Relaxed crystal structures

In16O21(BO3) (P1), no spin, relaxed in r2SCAN:
{"group": "P1", "cell": {"a": 8.719, "b": 9.022, "c": 8.979, "alpha": 68.95, "beta": 72.1, "gamma": 109.37}, "sites": [["B", "1a", 0.1133, 0.7873, 0.1467], ["In", "1a", 0.9808, 0.009, 0.9869], ["In", "1a", -0.0095, 0.4998, 0.52], ["In", "1a", 0.5048, -0.0026, 0.4868], ["In", "1a", 0.5151, 0.5099, -0.0074], ["In", "1a", 0.5243, 0.2733, 0.7609], ["In", "1a", 0.4677, 0.7252, 0.2477], ["In", "1a", 0.9831, 0.2219, 0.2608], ["In", "1a", 0.0338, 0.7853, 0.7346], ["In", "1a", 0.2097, 1.0571, 0.2906], ["In", "1a", 0.7523, 0.0399, 0.7127], ["In", "1a", 0.7381, 0.516, 0.2304], ["In", "1a", 0.2463, 0.4616, 0.7827], ["In", "1a", 0.3184, 0.7458, 0.9238], ["In", "1a", 0.7127, 0.243, 0.0435], ["In", "1a", 0.2199, 0.2591, 0.5317], ["In", "1a", 0.7632, 0.7368, 0.4751], ["O", "1a", 0.7237, 0.944, 0.5153], ["O", "1a", 0.28, 0.0528, 0.5041], ["O", "1a", 0.5313, 0.5368, 0.7321], ["O", "1a", 0.4622, 0.4612, 0.2703], ["O", "1a", 0.9658, 0.2329, 0.9994], ["O", "1a", 0.0471, 0.7354, 0.0398], ["O", "1a", 0.7659, 0.2601, 0.7847], ["O", "1a", 0.1998, 0.7036, 0.2174], ["O", "1a", 0.7851, 0.5448, 0.9592], ["O", "1a", 0.242, 0.4703, 0.0284], ["O", "1a", 0.9908, 0.7416, 0.5295], ["O", "1a", -0.0024, 0.2822, 0.473], ["O", "1a", 0.7356, 0.7731, 0.2308], ["O", "1a", 0.2648, 0.2276, 0.765], ["O", "1a", 0.5087, 0.9621, 0.2613], ["O", "1a", 0.4951, 0.0365, 0.7272], ["O", "1a", 0.242, 0.5186, 0.5285], ["O", "1a", 0.7537, 0.4863, 0.4727], ["O", "1a", 0.258, 0.725, 0.7167], ["O", "1a", 0.7447, 0.2696, 0.2723], ["O", "1a", 0.9579, 0.9838, 0.7692], ["O", "1a", 0.1005, 0.9276, 0.1572], ["O", "1a", 0.5544, 0.7782, 0.965], ["O", "1a", 0.4642, 0.2418, 0.0364]]}
